Relaxed structures from a DFT study of these cases:
- the etch reaction 1/2 Ga2O3(s) + 3 CH3OH(g) → Ga(OCH3)3(g) + 1.5 H2O(g) of bulk Ga2O3 (C2/m)
- gaseous Ga(OCH3)3
- a top Ga atom (originally bonded to 3 O) carrying 2 OCH3 (the surface has 2 H on its O atoms) on bare β-Ga2O3(010)
- a top Ga atom (originally bonded to 3 O) carrying 3 OCH3 (the surface has 3 H on its O atoms) on bare β-Ga2O3(010)
- the reaction Ga* + 3 CH3OH(g) → Ga vacancy holding 3 H + Ga(OCH3)3(g) at a top Ga atom (originally bonded to 3 O) on bare β-Ga2O3(010)
- the reaction Ga(OCH3)2* + CH3OH(g) → Ga(OCH3)3* + H* (on O) at a top Ga atom (originally bonded to 3 O) on bare β-Ga2O3(010)
- the reaction Ga(OCH3)3* + 3 H* (on O) → Ga vacancy holding 3 H + Ga(OCH3)3(g) at a top Ga atom (originally bonded to 3 O) on bare β-Ga2O3(010)

They can include metastable forms and reference structures, such as a clean host or a free molecule. Learned potentials proposed many of the starting structures, and made any amorphous part.

A slab (C3Ga48H12O75), relaxed in r2SCAN+rVV10 with the first 40 atoms held:
138
Lattice="11.595 0 0 -2.9132 11.8541 0 0 0 27.5" pbc="T T F"
O 1.456 0.069 6.014
O 7.253 0.069 6.014
O 1.499 3.641 6.036
O 7.296 3.641 6.036
O 4.134 3.983 6
O 9.931 3.983 6
O -1.263 7.878 6
O 4.535 7.878 6
O 1.372 8.219 6.035
O 7.17 8.219 6.035
O 1.416 11.791 6.014
O 7.213 11.791 6.014
Ga 1.415 1.8 6.404
Ga 7.213 1.8 6.404
Ga -0.049 4.481 6.366
Ga 5.748 4.481 6.366
Ga 2.92 7.38 6.366
Ga 8.718 7.38 6.366
Ga 1.456 10.06 6.404
Ga 7.253 10.06 6.404
Ga 4.34 0.983 7.488
Ga 10.137 0.983 7.488
Ga 3.006 4.064 7.471
Ga 8.803 4.064 7.471
Ga -0.135 7.796 7.471
Ga 5.663 7.796 7.471
Ga -1.469 10.877 7.488
Ga 4.329 10.877 7.488
O 0.099 5.854 7.574
O 5.896 5.854 7.574
O 2.772 6.006 7.574
O 8.57 6.006 7.574
O 0.068 2.008 7.723
O 5.866 2.008 7.723
O 2.818 2.07 7.684
O 8.616 2.07 7.684
O 0.053 9.79 7.684
O 5.85 9.79 7.684
O 2.803 9.852 7.722
O 8.6 9.852 7.722
O 4.209 4.089 9.012
O 10.002 4.071 9.045
O 4.281 0.036 9.132
O 1.542 3.873 9.126
O 7.39 3.882 9.055
O 4.494 7.743 9.075
O -1.291 7.804 9.063
O 1.31 8.017 9.142
O 7.089 7.967 9.125
O -1.432 11.847 9.101
O 7.172 11.852 9.087
Ga 7.129 1.87 9.22
Ga 0.008 4.93 9.2
Ga 5.845 4.915 9.189
Ga 2.852 6.963 9.166
Ga 8.67 6.983 9.162
Ga 1.569 9.997 9.241
O 4.367 11.805 9.169
Ga 1.336 1.895 9.26
Ga 7.291 9.95 9.252
Ga 3.026 4.013 10.45
Ga 8.796 4.061 10.496
Ga 10.055 0.992 10.616
O 2.779 2.115 10.621
O 8.551 2.063 10.632
O 2.669 5.894 10.625
Ga 5.676 7.733 10.568
Ga -0.12 7.836 10.553
Ga -1.5 10.835 10.606
Ga 4.315 1.067 10.671
O 0.074 1.869 10.712
O 5.922 1.963 10.675
O 0.038 5.919 10.736
O 8.67 5.978 10.658
O 0.089 9.825 10.721
O 5.857 9.752 10.674
O 8.502 9.944 10.736
O 5.82 5.809 10.761
O 2.727 10.003 10.751
Ga 4.355 10.878 10.808
O 7.457 3.977 11.929
O 10.079 4.005 12.049
O 3.996 4.222 12.06
O 4.358 7.683 12.054
O -1.42 7.874 12.088
O 7.08 7.922 12.129
O 1.323 7.975 12.116
O 9.98 0.028 12.177
Ga 7.159 1.94 12.235
Ga 2.791 6.82 12.205
Ga 1.531 10.083 12.236
O -1.373 11.83 12.211
O 4.299 0.161 12.309
Ga 5.76 4.602 12.324
Ga -0.012 4.962 12.335
Ga 8.616 6.892 12.267
Ga 7.233 9.968 12.313
O 7.247 0.022 12.406
Ga 0.867 1.778 12.416
O 1.333 3.664 12.432
O 5.801 2.747 13.293
Ga 8.752 4.09 13.328
Ga -0.096 7.813 13.373
Ga 5.606 7.822 13.388
Ga 2.882 3.851 13.466
O 5.734 9.627 13.531
Ga -1.555 10.496 13.452
O 2.792 9.773 13.59
Ga 4.656 1.377 13.727
O 8.526 2.322 13.66
O 8.463 9.85 13.749
Ga 9.845 1.022 13.765
O 2.642 5.746 13.8
O 8.508 5.828 13.783
O 5.889 5.959 13.775
O 0.117 6.069 13.827
O 0.02 9.635 13.767
O -0.077 1.635 13.952
H 6.864 5.896 14.018
H 1.672 5.884 14.07
O 3.099 2.236 14.198
Ga 4.377 10.862 14.165
H 2.374 9.762 14.463
O 5.775 0.35 14.838
O 8.84 0.039 14.976
H 4.278 7.969 15.056
H 7.1 10.338 15.718
O 4.066 9.918 15.803
H 6.793 1.808 15.931
C 4.53 8.64 15.944
C 6.075 1 16.087
H 5.621 8.564 16.102
C 6.634 11.264 16.059
H 10.324 0.091 16.414
H 5.158 1.405 16.525
H 6.493 0.256 16.764
H 4.039 8.119 16.777
H 5.928 11.06 16.862

A slab (C3Ga48H12O75), relaxed in r2SCAN+rVV10 with the first 40 atoms held:
138
Lattice="11.595 0 0 -2.9132 11.8541 0 0 0 27.5" pbc="T T F"
O 1.456 0.069 6.014
O 7.253 0.069 6.014
O 1.499 3.641 6.036
O 7.296 3.641 6.036
O 4.134 3.983 6
O 9.931 3.983 6
O -1.263 7.878 6
O 4.535 7.878 6
O 1.372 8.219 6.035
O 7.17 8.219 6.035
O 1.416 11.791 6.014
O 7.213 11.791 6.014
Ga 1.415 1.8 6.404
Ga 7.213 1.8 6.404
Ga -0.049 4.481 6.366
Ga 5.748 4.481 6.366
Ga 2.92 7.38 6.366
Ga 8.718 7.38 6.366
Ga 1.456 10.06 6.404
Ga 7.253 10.06 6.404
Ga 4.34 0.983 7.488
Ga 10.137 0.983 7.488
Ga 3.006 4.064 7.471
Ga 8.803 4.064 7.471
Ga -0.135 7.796 7.471
Ga 5.663 7.796 7.471
Ga -1.469 10.877 7.488
Ga 4.329 10.877 7.488
O 0.099 5.854 7.574
O 5.896 5.854 7.574
O 2.772 6.006 7.574
O 8.57 6.006 7.574
O 0.068 2.008 7.723
O 5.866 2.008 7.723
O 2.818 2.07 7.684
O 8.616 2.07 7.684
O 0.053 9.79 7.684
O 5.85 9.79 7.684
O 2.803 9.852 7.722
O 8.6 9.852 7.722
O 4.195 4.061 9.016
O 9.998 4.064 9.045
O 4.281 0.031 9.12
O 10.106 0.026 9.106
O 1.538 3.858 9.134
O 7.38 3.879 9.071
O -1.3 7.809 9.061
O 4.487 7.758 9.058
O 1.313 8.009 9.13
O 7.087 7.98 9.121
O -1.421 11.842 9.094
Ga 1.313 1.885 9.244
Ga 7.146 1.866 9.228
Ga 0.002 4.93 9.196
Ga 5.824 4.905 9.182
Ga 2.855 6.956 9.184
Ga 8.662 6.983 9.169
Ga 1.577 9.986 9.237
Ga 7.291 9.97 9.249
O 4.374 11.807 9.169
Ga 2.996 4.02 10.458
Ga 8.788 4.056 10.503
Ga -0.115 7.839 10.548
Ga 10.116 1.04 10.636
O 8.57 2.065 10.645
O 2.701 5.895 10.647
Ga 5.662 7.77 10.552
Ga -1.492 10.813 10.586
Ga 4.335 1.036 10.661
O 5.936 1.925 10.688
O 2.748 2.053 10.684
O 5.83 5.848 10.728
O 0.022 5.935 10.713
O 8.667 5.982 10.675
O 0.106 9.812 10.695
O 5.866 9.789 10.676
O 8.5 9.947 10.731
O 2.744 10.006 10.742
O 0.164 1.833 10.768
Ga 4.358 10.903 10.819
O 7.407 3.955 11.958
O 10.067 3.993 12.026
O 4.095 4.05 11.97
O 4.354 7.732 12.01
O 1.328 7.948 12.102
O 7.079 7.947 12.115
O -1.418 7.967 12.1
O 10.019 0.046 12.188
Ga 1.543 10.011 12.224
O -1.355 11.726 12.225
O 4.292 0.095 12.271
Ga 1.368 1.785 12.297
Ga 7.105 1.963 12.283
O 1.386 3.748 12.299
Ga 5.75 4.714 12.284
Ga -0.011 4.964 12.307
Ga 2.814 6.79 12.28
Ga 8.638 6.948 12.261
Ga 7.229 9.968 12.307
O 7.265 0.039 12.443
Ga 8.754 4.141 13.307
O 5.765 2.665 13.401
Ga 2.906 4.016 13.399
Ga -0.054 7.722 13.388
Ga 5.582 7.838 13.362
Ga -1.531 10.303 13.381
O 5.731 9.642 13.535
O 2.803 9.738 13.589
Ga 9.785 1.016 13.714
Ga 4.57 1.322 13.668
O 8.561 2.373 13.695
O -0.013 1.615 13.827
O 2.863 2.175 13.78
O 2.874 5.773 13.791
O 8.463 5.866 13.761
O -0.1 5.994 13.804
O 5.907 5.992 13.75
O 0.06 9.551 13.796
O 8.435 9.864 13.762
H 6.905 5.94 13.953
Ga 4.354 10.84 14.164
H 2.357 9.74 14.448
H 0.29 2.093 14.605
O 5.584 0.274 14.864
O 8.845 0.066 14.986
H 4.259 7.99 15.09
H 7.197 10.42 15.695
O 4.076 9.951 15.82
H 6.51 1.81 15.935
C 4.542 8.664 15.956
C 5.878 0.933 16.105
H 5.636 8.593 16.086
C 6.646 11.287 16.063
H 10.261 0.153 16.497
H 4.952 1.245 16.598
H 6.393 0.222 16.751
H 4.073 8.162 16.812
H 5.923 10.989 16.818

A slab (C3Ga48H12O75), relaxed in r2SCAN+rVV10 with the first 40 atoms held:
138
Lattice="11.595 0 0 -2.9132 11.8541 0 0 0 27.5" pbc="T T F"
O 1.456 0.069 6.014
O 7.253 0.069 6.014
O 1.499 3.641 6.036
O 7.296 3.641 6.036
O 4.134 3.983 6
O 9.931 3.983 6
O -1.263 7.878 6
O 4.535 7.878 6
O 1.372 8.219 6.035
O 7.17 8.219 6.035
O 1.416 11.791 6.014
O 7.213 11.791 6.014
Ga 1.415 1.8 6.404
Ga 7.213 1.8 6.404
Ga -0.049 4.481 6.366
Ga 5.748 4.481 6.366
Ga 2.92 7.38 6.366
Ga 8.718 7.38 6.366
Ga 1.456 10.06 6.404
Ga 7.253 10.06 6.404
Ga 4.34 0.983 7.488
Ga 10.137 0.983 7.488
Ga 3.006 4.064 7.471
Ga 8.803 4.064 7.471
Ga -0.135 7.796 7.471
Ga 5.663 7.796 7.471
Ga -1.469 10.877 7.488
Ga 4.329 10.877 7.488
O 0.099 5.854 7.574
O 5.896 5.854 7.574
O 2.772 6.006 7.574
O 8.57 6.006 7.574
O 0.068 2.008 7.723
O 5.866 2.008 7.723
O 2.818 2.07 7.684
O 8.616 2.07 7.684
O 0.053 9.79 7.684
O 5.85 9.79 7.684
O 2.803 9.852 7.722
O 8.6 9.852 7.722
O 4.195 4.061 9.016
O 9.998 4.064 9.045
O 4.282 0.031 9.12
O 10.106 0.026 9.106
O 1.538 3.858 9.134
O 7.381 3.879 9.071
O -1.3 7.809 9.061
O 4.487 7.758 9.058
O 1.313 8.01 9.13
O 7.087 7.98 9.121
O -1.421 11.842 9.094
Ga 1.313 1.885 9.244
Ga 7.146 1.866 9.228
Ga 0.002 4.93 9.196
Ga 5.824 4.906 9.182
Ga 2.855 6.956 9.184
Ga 8.662 6.983 9.169
Ga 1.577 9.986 9.237
Ga 7.292 9.969 9.249
O 4.374 11.807 9.169
Ga 2.996 4.02 10.458
Ga 8.788 4.057 10.503
Ga -0.115 7.839 10.548
Ga 10.116 1.039 10.636
O 8.57 2.065 10.645
O 2.7 5.896 10.647
Ga 5.662 7.77 10.552
Ga -1.492 10.814 10.587
Ga 4.335 1.037 10.66
O 5.936 1.926 10.688
O 2.748 2.053 10.684
O 5.829 5.847 10.728
O 0.021 5.935 10.713
O 8.669 5.982 10.675
O 0.106 9.812 10.695
O 5.867 9.789 10.676
O 8.501 9.947 10.731
O 2.744 10.006 10.742
O 0.164 1.833 10.768
Ga 4.358 10.902 10.819
O 7.408 3.956 11.958
O 10.067 3.993 12.026
O 4.094 4.05 11.97
O 4.354 7.732 12.01
O 1.329 7.948 12.103
O 7.079 7.947 12.115
O -1.417 7.967 12.101
O 10.019 0.046 12.188
Ga 1.543 10.011 12.224
O -1.355 11.726 12.225
O 4.292 0.096 12.271
Ga 1.368 1.785 12.297
Ga 7.106 1.963 12.282
O 1.386 3.748 12.3
Ga 5.75 4.711 12.284
Ga -0.011 4.964 12.307
Ga 2.814 6.79 12.28
Ga 8.638 6.948 12.262
Ga 7.229 9.968 12.307
O 7.265 0.039 12.442
Ga 8.754 4.141 13.308
O 5.765 2.667 13.398
Ga 2.905 4.016 13.399
Ga -0.053 7.722 13.388
Ga 5.582 7.837 13.361
Ga -1.53 10.303 13.381
O 5.731 9.641 13.535
O 2.803 9.739 13.588
Ga 9.785 1.016 13.715
Ga 4.571 1.323 13.668
O 8.561 2.372 13.695
O -0.012 1.614 13.827
O 2.864 2.175 13.779
O 2.872 5.774 13.792
O 8.463 5.866 13.761
O -0.099 5.994 13.804
O 5.906 5.992 13.75
O 0.061 9.551 13.797
O 8.435 9.864 13.761
H 6.904 5.94 13.954
Ga 4.354 10.841 14.163
H 2.357 9.74 14.448
H 0.29 2.094 14.605
O 5.586 0.276 14.863
O 8.845 0.066 14.986
H 4.251 7.991 15.087
H 7.184 10.407 15.69
O 4.076 9.951 15.82
H 6.511 1.811 15.936
C 4.538 8.662 15.954
C 5.88 0.934 16.104
H 5.631 8.586 16.083
C 6.648 11.282 16.059
H 10.276 0.14 16.484
H 4.953 1.245 16.598
H 6.394 0.223 16.75
H 4.067 8.161 16.81
H 5.928 10.995 16.822

A slab (C3Ga48H12O75), relaxed in r2SCAN+rVV10 with the first 40 atoms held:
138
Lattice="11.595 0 0 -2.9132 11.8541 0 0 0 27.5" pbc="T T F"
O 1.456 0.069 6.014
O 7.253 0.069 6.014
O 1.499 3.641 6.036
O 7.296 3.641 6.036
O 4.134 3.983 6
O 9.931 3.983 6
O -1.263 7.878 6
O 4.535 7.878 6
O 1.372 8.219 6.035
O 7.17 8.219 6.035
O 1.416 11.791 6.014
O 7.213 11.791 6.014
Ga 1.415 1.8 6.404
Ga 7.213 1.8 6.404
Ga -0.049 4.481 6.366
Ga 5.748 4.481 6.366
Ga 2.92 7.38 6.366
Ga 8.718 7.38 6.366
Ga 1.456 10.06 6.404
Ga 7.253 10.06 6.404
Ga 4.34 0.983 7.488
Ga 10.137 0.983 7.488
Ga 3.006 4.064 7.471
Ga 8.803 4.064 7.471
Ga -0.135 7.796 7.471
Ga 5.663 7.796 7.471
Ga -1.469 10.877 7.488
Ga 4.329 10.877 7.488
O 0.099 5.854 7.574
O 5.896 5.854 7.574
O 2.772 6.006 7.574
O 8.57 6.006 7.574
O 0.068 2.008 7.723
O 5.866 2.008 7.723
O 2.818 2.07 7.684
O 8.616 2.07 7.684
O 0.053 9.79 7.684
O 5.85 9.79 7.684
O 2.803 9.852 7.722
O 8.6 9.852 7.722
O 4.193 4.097 9.016
O 9.991 4.082 9.044
O 4.291 0.012 9.104
O 1.526 3.877 9.126
O 7.373 3.893 9.068
O -1.303 7.806 9.058
O 4.495 7.753 9.105
O 1.308 8.005 9.131
O -1.428 11.845 9.086
O 7.182 11.844 9.086
Ga 7.146 1.871 9.217
Ga -0.002 4.943 9.203
Ga 5.82 4.937 9.208
Ga 2.852 6.953 9.185
Ga 8.661 6.982 9.173
O 7.078 7.977 9.156
Ga 7.297 9.945 9.209
Ga 1.582 9.975 9.232
O 4.387 11.796 9.177
Ga 1.321 1.892 9.272
Ga 2.978 4.002 10.452
Ga 8.787 4.062 10.498
Ga 10.103 1.008 10.611
Ga 4.318 1.06 10.615
O 8.571 2.042 10.617
O 2.772 2.072 10.583
Ga 5.644 7.743 10.629
Ga -0.132 7.843 10.553
O 8.569 9.898 10.648
Ga -1.447 10.855 10.594
O 5.936 1.93 10.669
O 2.726 5.912 10.665
O 0.027 5.95 10.72
O 8.639 5.996 10.688
O 0.113 9.811 10.7
O 2.749 9.986 10.726
O 0.134 1.816 10.768
O 5.795 5.826 10.799
O 5.868 9.746 10.773
Ga 4.349 10.902 10.827
O 7.451 3.911 11.927
O 4.015 4.024 11.988
O 10.074 3.994 12.003
O -1.429 7.95 12.109
O 1.357 7.975 12.132
Ga 7.41 9.93 12.149
O 7.018 11.795 12.107
O 4.29 0.114 12.238
Ga 7.158 1.935 12.236
O 4.38 7.784 12.209
O 7.057 7.955 12.249
Ga 1.521 10.037 12.225
O -1.372 11.766 12.222
O 1.334 3.746 12.288
Ga 5.731 4.483 12.304
Ga -0.031 4.99 12.329
Ga 2.812 6.764 12.302
Ga 8.643 6.904 12.306
O 7.221 0.037 12.453
Ga 1.056 1.804 12.498
H 3.555 9.128 12.975
O 5.767 2.668 13.313
Ga 8.791 4.05 13.312
Ga 2.813 4.018 13.42
Ga -0.05 7.77 13.395
O 2.971 9.77 13.437
Ga -1.547 10.406 13.433
Ga 5.656 7.49 13.534
Ga 4.455 1.426 13.563
Ga 9.845 0.951 13.677
O 8.54 2.284 13.669
O 8.404 9.894 13.717
O 2.809 2.208 13.831
O 5.956 5.672 13.767
O 2.873 5.774 13.816
O 8.485 5.779 13.769
O -0.091 6.042 13.809
O 0.058 9.62 13.754
O -0.103 1.604 13.897
H 6.966 5.669 13.952
Ga 4.019 11.144 14.29
O 5.426 0.413 14.844
O 5.872 11.678 14.751
O 5.848 8.606 14.864
H 5.08 9.027 15.331
H 2.747 8.513 15.863
O 4.019 10.165 15.883
H 6.181 2.007 15.961
H 1.932 10.074 16.028
H 6.944 10.362 15.951
C 6.51 11.358 16.016
C 5.602 1.092 16.106
H 10.208 0.243 16.202
C 2.834 9.515 16.302
H 4.62 1.336 16.517
H 6.122 0.42 16.788
H 5.773 11.395 16.812
H 2.861 9.408 17.391

A slab (C3Ga48H12O75), relaxed in r2SCAN+rVV10 with the first 40 atoms held:
138
Lattice="11.595 0 0 -2.9132 11.8541 0 0 0 27.5" pbc="T T F"
O 1.456 0.069 6.014
O 7.253 0.069 6.014
O 1.499 3.641 6.036
O 7.296 3.641 6.036
O 4.134 3.983 6
O 9.931 3.983 6
O -1.263 7.878 6
O 4.535 7.878 6
O 1.372 8.219 6.035
O 7.17 8.219 6.035
O 1.416 11.791 6.014
O 7.213 11.791 6.014
Ga 1.415 1.8 6.404
Ga 7.213 1.8 6.404
Ga -0.049 4.481 6.366
Ga 5.748 4.481 6.366
Ga 2.92 7.38 6.366
Ga 8.718 7.38 6.366
Ga 1.456 10.06 6.404
Ga 7.253 10.06 6.404
Ga 4.34 0.983 7.488
Ga 10.137 0.983 7.488
Ga 3.006 4.064 7.471
Ga 8.803 4.064 7.471
Ga -0.135 7.796 7.471
Ga 5.663 7.796 7.471
Ga -1.469 10.877 7.488
Ga 4.329 10.877 7.488
O 0.099 5.854 7.574
O 5.896 5.854 7.574
O 2.772 6.006 7.574
O 8.57 6.006 7.574
O 0.068 2.008 7.723
O 5.866 2.008 7.723
O 2.818 2.07 7.684
O 8.616 2.07 7.684
O 0.053 9.79 7.684
O 5.85 9.79 7.684
O 2.803 9.852 7.722
O 8.6 9.852 7.722
O 4.203 4.074 9.039
O 9.991 4.077 9.04
O -1.327 7.788 9.039
O 4.462 7.779 9.026
O 4.301 0.019 9.116
O 10.091 0.029 9.114
O 1.563 3.87 9.108
O 7.357 3.866 9.126
O 1.309 7.99 9.114
O 7.107 7.993 9.124
O -1.424 11.842 9.11
Ga 0.02 4.912 9.183
Ga 5.817 4.915 9.173
Ga 2.846 6.939 9.177
Ga 8.652 6.948 9.184
Ga 1.562 9.974 9.249
O 4.367 11.823 9.153
Ga 1.322 1.885 9.259
Ga 7.118 1.869 9.253
Ga 7.342 9.985 9.271
Ga 3.001 3.993 10.5
Ga 8.808 4.016 10.5
Ga -0.137 7.847 10.506
Ga 5.646 7.874 10.482
O 2.782 2.078 10.635
O 5.882 9.782 10.647
Ga 4.297 1.005 10.66
Ga 10.098 1.013 10.662
O 0.101 1.915 10.733
O 8.55 2.076 10.672
O 0.038 5.943 10.677
O 2.812 5.895 10.662
O 8.592 5.923 10.691
O 5.866 5.962 10.666
O 0.115 9.791 10.656
O 2.763 9.97 10.748
O 8.559 9.989 10.748
Ga -1.425 10.861 10.66
Ga 4.375 10.861 10.747
O 5.914 1.869 10.754
O 4.219 3.991 12.046
O 10.001 4.036 12.049
O 4.447 7.781 12.017
O -1.379 7.87 12.027
O 1.426 3.891 12.124
O 7.192 3.861 12.145
O 1.401 7.95 12.088
O 1.586 0.046 12.206
O 10.02 0.015 12.221
Ga 5.727 4.974 12.209
O 7.235 8.053 12.192
O 1.365 11.842 12.246
Ga 7.024 1.887 12.321
Ga -0.048 5.012 12.291
Ga 2.878 6.848 12.252
Ga 8.694 6.899 12.274
Ga 1.643 9.922 12.298
Ga 1.102 1.927 12.394
Ga 7.575 10.015 12.431
O 4.387 11.841 12.361
Ga 2.869 4.137 13.349
Ga 8.682 4.062 13.336
Ga -0.055 7.769 13.338
Ga 5.721 7.89 13.317
Ga 3.977 1.077 13.689
Ga 9.976 1.13 13.736
O 8.48 2.277 13.678
O 2.697 2.371 13.739
O 0.192 9.564 13.65
O 3.035 9.741 13.663
Ga -1.216 10.769 13.692
O -0.029 1.908 13.844
O 5.653 1.902 13.816
O 8.44 5.813 13.767
O 2.964 5.865 13.776
O -0.065 6.042 13.787
O 5.957 6.076 13.76
O 5.893 9.597 13.822
O 8.786 9.999 13.825
H 6.983 5.966 13.94
Ga 4.62 10.945 14.004
H 6.106 1.279 14.481
H 2.31 8.067 14.698
O 2.766 0.06 14.85
C 2.723 9.065 14.885
O 9.129 0.036 14.964
H 2.209 0.8 15.147
O 3.505 11.822 15.232
H 3.646 8.912 15.46
H 2.027 9.643 15.494
H 7.646 10.512 15.603
C 6.897 11.191 16.01
C 6.697 0.25 16.59
H 6.167 10.618 16.586
H 10.277 0.066 16.679
H 7.627 0.812 16.707
H 5.874 0.847 16.996
H 3.849 11.183 17.181

A slab (C3Ga48H12O75), relaxed in r2SCAN+rVV10 with the first 40 atoms held:
138
Lattice="11.595 0 0 -2.9132 11.8541 0 0 0 27.5" pbc="T T F"
O 1.456 0.069 6.014
O 7.253 0.069 6.014
O 1.499 3.641 6.036
O 7.296 3.641 6.036
O 4.134 3.983 6
O 9.931 3.983 6
O -1.263 7.878 6
O 4.535 7.878 6
O 1.372 8.219 6.035
O 7.17 8.219 6.035
O 1.416 11.791 6.014
O 7.213 11.791 6.014
Ga 1.415 1.8 6.404
Ga 7.213 1.8 6.404
Ga -0.049 4.481 6.366
Ga 5.748 4.481 6.366
Ga 2.92 7.38 6.366
Ga 8.718 7.38 6.366
Ga 1.456 10.06 6.404
Ga 7.253 10.06 6.404
Ga 4.34 0.983 7.488
Ga 10.137 0.983 7.488
Ga 3.006 4.064 7.471
Ga 8.803 4.064 7.471
Ga -0.135 7.796 7.471
Ga 5.663 7.796 7.471
Ga -1.469 10.877 7.488
Ga 4.329 10.877 7.488
O 0.099 5.854 7.574
O 5.896 5.854 7.574
O 2.772 6.006 7.574
O 8.57 6.006 7.574
O 0.068 2.008 7.723
O 5.866 2.008 7.723
O 2.818 2.07 7.684
O 8.616 2.07 7.684
O 0.053 9.79 7.684
O 5.85 9.79 7.684
O 2.803 9.852 7.722
O 8.6 9.852 7.722
O 4.214 4.076 9.019
O 9.992 4.076 9.047
O -1.312 7.79 9.048
O 4.454 7.778 9.018
O 4.305 0.027 9.136
O 10.085 0.035 9.121
O 1.563 3.858 9.124
O 7.37 3.875 9.108
O 1.31 7.987 9.114
O 7.108 8.003 9.123
O -1.425 11.831 9.119
O 4.366 11.833 9.138
Ga 7.115 1.879 9.224
Ga 0.025 4.906 9.188
Ga 5.824 4.92 9.175
Ga 2.844 6.931 9.18
Ga 8.655 6.97 9.167
Ga 1.559 9.981 9.241
Ga 1.326 1.876 9.278
Ga 7.336 9.989 9.278
Ga 3.042 3.977 10.49
Ga 8.797 4.045 10.5
Ga -0.109 7.825 10.512
Ga 5.625 7.875 10.48
O 2.793 2.074 10.634
O 5.862 9.78 10.627
Ga 4.303 1.002 10.707
Ga 10.102 1.008 10.676
O 5.904 1.915 10.703
O 8.55 2.081 10.682
O 0.055 5.918 10.698
O 2.792 5.871 10.654
O 5.89 5.976 10.653
O 8.621 5.956 10.68
O 0.127 9.79 10.673
O 2.758 9.947 10.737
Ga -1.428 10.851 10.674
Ga 4.356 10.852 10.709
O 0.113 1.881 10.771
O 8.539 10.011 10.771
O 4.254 4.029 11.998
O 10.039 4.051 12.045
O 4.436 7.758 12.006
O -1.364 7.9 12.022
O 7.283 3.946 12.06
O 1.399 7.912 12.092
O 1.613 0.015 12.223
O 9.96 0.015 12.241
Ga 7.074 1.951 12.201
O 1.444 3.795 12.235
Ga 5.757 5.024 12.237
Ga 8.695 6.973 12.217
O 7.235 8.09 12.206
O 7.251 0.03 12.291
Ga 0.02 4.981 12.317
Ga 2.888 6.794 12.261
Ga 1.594 9.907 12.265
O 1.439 11.842 12.297
Ga 1.119 1.86 12.453
Ga 7.548 10.029 12.467
Ga 8.726 4.078 13.3
Ga -0.053 7.755 13.345
Ga 5.707 7.866 13.332
Ga 2.975 4.027 13.373
O 5.719 2.259 13.618
O 3.02 9.639 13.622
O 8.478 2.323 13.692
O 6.011 6.092 13.745
O 0.178 9.55 13.655
Ga -1.221 10.781 13.749
Ga 9.903 1.09 13.77
O 2.895 2.263 13.798
O 2.927 5.783 13.767
O 8.46 5.858 13.764
O -0.128 6.031 13.796
O 5.805 9.623 13.76
Ga 4.263 0.942 13.882
O -0.049 1.777 13.9
H 7.396 5.966 13.911
O 8.742 10.063 13.88
Ga 4.441 10.947 13.887
H 6.29 2.158 14.392
H 2.341 7.967 14.68
O 2.758 0.015 14.917
O 5.794 0.018 14.901
O 8.77 0.075 14.944
C 2.72 8.98 14.856
H 2.245 0.822 15.094
H 3.645 8.862 15.438
H 1.997 9.546 15.444
H 7.247 10.539 15.666
C 6.47 11.21 16.032
C 5.924 0.333 16.284
H 6.714 1.074 16.455
H 5.708 10.63 16.557
H 9.805 0.084 16.731
H 4.978 0.717 16.676
H 3.261 11.29 16.86
